Relaxed surfaces of AgCdF6 (P-1)

Miller indices refer to the conventional cell with roughly a = 5.2 Å, b = 5.3 Å, c = 5.8 Å, alpha = 64.4°, beta = 63.5°, gamma = 61.4°. A slab's termination, or an adsorbate's site, needn't be the most stable one. Unless it was free, the lattice is the bulk crystal's, which may come from another functional.

A (210) slab (6 Ag, 6 Cd and 36 F atoms, net moment 2 μB), relaxed in r2SCAN+rVV10 with the first 19 atoms held:
48
Lattice="5.6555 0 0 -2.0099 8.7656 0 0 0 29.1025" pbc="T T F"
F 2.56 7.043 11.562
Cd 2.113 0.643 12.37
F -0.344 3.009 13.178
F -1.092 6.138 13.207
F 0.278 0.123 13.351
Ag 2.9 7.077 13.461
F 1.876 5.265 13.57
F 2.498 2.379 13.743
F 1.236 8.016 13.714
Cd 0.041 4.745 14.551
F 4.502 1.474 15.388
F 3.24 7.11 15.359
F 3.861 4.224 15.532
Ag 2.838 2.413 15.642
F 1.814 0.601 15.751
F 1.174 3.351 15.895
F 0.426 6.48 15.924
Cd 5.635 0.08 16.732
F 3.178 2.446 17.54
F 0.112 6.745 6.829
F 3.461 8.264 7.506
F 2.439 0.492 7.997
Ag -0.512 7.531 8.389
F 4.118 5.858 8.868
Cd 4.374 0.458 9.098
F 1.357 7.145 9.231
F 4.725 2.654 9.337
F -1.205 8.355 9.995
Cd 2.428 5.362 10.105
F 0.534 4.907 10.72
F 1.093 2.049 11.028
F 3.782 0.808 11.128
Ag -0.596 2.956 11.25
F 3.363 3.856 11.405
F 2.508 5.623 17.563
F 1.726 8.357 17.625
Ag 0.769 6.571 17.817
F -0.185 4.768 17.994
F 0.331 1.916 18.075
F -0.992 7.456 18.094
Cd 3.567 4.218 18.777
F 1.112 6.594 19.648
F 2.23 0.974 19.723
F 1.714 3.61 19.807
Ag 0.678 1.976 19.972
F 5.32 0.419 20.119
F 4.725 3.031 20.228
F 0.985 2.025 21.807

A (210) slab (10 Ag, 10 Cd and 60 F atoms, net moment 2 μB), relaxed in r2SCAN+rVV10 with the first 19 atoms held:
80
Lattice="5.6555 0 0 -2.0099 8.7656 0 0 0 37.8264" pbc="T T F"
F 0.426 6.48 15.924
Cd 5.635 0.08 16.732
F 3.178 2.446 17.54
F 2.43 5.575 17.569
F 1.789 8.326 17.713
Ag 0.766 6.514 17.823
F -0.257 4.702 17.932
F 0.364 1.816 18.105
F -0.898 7.453 18.076
Cd 3.563 4.182 18.913
F 1.106 6.547 19.721
F 2.368 0.911 19.75
F 1.727 3.662 19.894
Ag 0.704 1.85 20.004
F 5.336 0.038 20.113
F 4.695 2.788 20.257
F 3.948 5.917 20.286
Cd 1.491 8.283 21.094
F 1.044 1.883 21.902
F 0.032 6.722 6.804
F 3.339 8.207 7.525
F 2.331 0.427 8.031
Ag -0.616 7.468 8.376
F 4.053 5.77 8.824
Cd 4.253 0.352 9.169
F 1.254 7.059 9.245
F 4.65 2.54 9.333
F -1.335 8.241 9.991
Cd 2.386 5.324 10.109
F 0.509 4.844 10.757
F 1.038 1.931 11.017
F 3.648 0.764 11.192
Ag -0.622 2.89 11.219
F 3.357 3.83 11.383
F 2.558 6.987 11.594
Cd 2.018 0.613 12.517
F -0.258 3.09 13.112
F -1.044 6.204 13.178
F 0.112 0.155 13.287
Ag 2.877 7.045 13.479
F 1.941 5.205 13.605
F 2.566 2.415 13.725
F 1.153 7.919 13.732
Cd 0.044 4.764 14.519
F 4.501 1.474 15.389
F 3.234 7.108 15.368
Ag 2.852 2.432 15.636
F 3.897 4.232 15.559
F 1.767 0.635 15.662
F 1.197 3.379 15.88
F 0.289 4.979 21.951
F -0.38 7.755 21.985
Ag 4.279 5.942 22.18
F 3.965 1.279 22.412
F 3.277 4.119 22.365
F 2.6 6.868 22.421
Cd 1.41 3.628 23.322
F 0.2 0.174 24.079
F -1.035 5.979 24.067
Ag 4.224 1.168 24.312
F 1.066 8.208 24.301
F -0.253 2.912 24.543
F 2.618 2.205 24.57
F 1.749 5.38 24.7
Cd -0.635 7.664 25.534
F 4.455 1.038 26.218
F 3.955 4.537 26.241
F 3.055 7.228 26.341
Ag 2.177 5.453 26.578
F 1.664 0.815 26.735
F 1.326 3.649 26.744
F 0.38 6.326 26.903
Cd -0.649 2.943 27.185
F 3.187 2.449 28.402
F 2.58 5.493 28.39
F 1.552 8.575 28.41
Ag 2.059 0.891 28.631
F 0.488 2.001 28.847
F -1.036 8.15 28.813
F 2.38 0.97 30.458

A (21-2) slab (10 Ag, 10 Cd and 60 F atoms, net moment 2.1 μB), relaxed in r2SCAN+rVV10 with the first 27 atoms held:
80
Lattice="8.9451 0 0 -1.1985 8.9128 0 0 0 28.0821" pbc="T T F"
F 7.592 5.993 11.556
F 7.867 3.052 11.687
Ag -0.294 7.687 12.15
F 1.687 3.409 12.614
F 1.219 6.592 12.625
F 1.963 0.467 12.745
Cd 4.072 0.849 12.829
F 6.181 1.23 12.912
F 5.726 4.019 13.033
F 5.258 7.201 13.043
Ag 7.24 2.924 13.507
F -0.192 1.829 13.981
F -0.922 7.559 13.97
F 8.298 4.617 14.101
Cd 1.462 4.999 14.185
F 3.572 5.38 14.268
F 3.847 2.438 14.399
F 3.116 8.169 14.389
Ag 4.63 7.073 14.863
F 6.612 2.796 15.326
F 6.144 5.978 15.337
Cd 0.051 0.236 15.541
F 5.689 8.767 15.458
F 2.161 0.617 15.624
F 1.705 3.406 15.745
F 1.237 6.588 15.755
Ag 3.219 2.311 16.219
F 6.505 5.276 6.631
F 5.869 2.717 7.19
Ag 7.447 3.821 7.317
F 0.107 4.906 7.317
F 4.534 8.262 7.584
F -0.149 8.591 7.91
F 8.443 2.311 8.036
F 7.31 7.499 8.641
F 3.756 0.722 8.794
Cd 0.403 6.479 8.758
F 2.546 6.726 8.781
F 2.897 3.686 8.984
Cd 4.905 2.602 9.155
Ag 3.832 8.246 9.316
Cd 8.596 0.706 9.504
F 6.383 0.956 9.74
F 6.008 4.301 9.743
F 5.196 6.989 9.872
F 0.642 4.815 10.197
F 1.274 1.967 10.309
F 0.396 8.004 10.374
Ag 2.21 3.595 10.777
F 3.167 8.277 11.134
F 3.955 2.42 11.217
F 3.271 5.14 11.281
Cd 5.486 5.531 11.478
F 7.174 8.795 11.595
F 3.997 6.957 16.639
F 4.293 4.006 16.746
F 4.689 1.212 16.788
Cd 6.375 4.488 16.893
F -0.435 4.763 17.008
F -0.892 7.556 17.068
F -0.149 1.68 17.296
Ag 0.651 6.365 17.586
F 2.567 2.015 18.017
F 2.101 5.027 18.147
F 6.658 0.273 18.247
F 1.781 7.916 18.202
F 6.639 2.891 18.419
F 5.873 6.064 18.505
Cd 4.388 0.501 18.931
Ag 7.886 1.538 18.983
F 0.003 6.163 19.323
F 4.508 3.94 19.409
F 0.133 0.207 19.543
Ag 4.319 5.827 19.609
F 0.131 2.88 19.738
Cd 2.278 3.424 19.731
F 4.104 7.704 19.985
F 3.365 1.666 20.391
F 6.896 1.414 20.577
F 2.822 5.37 20.754
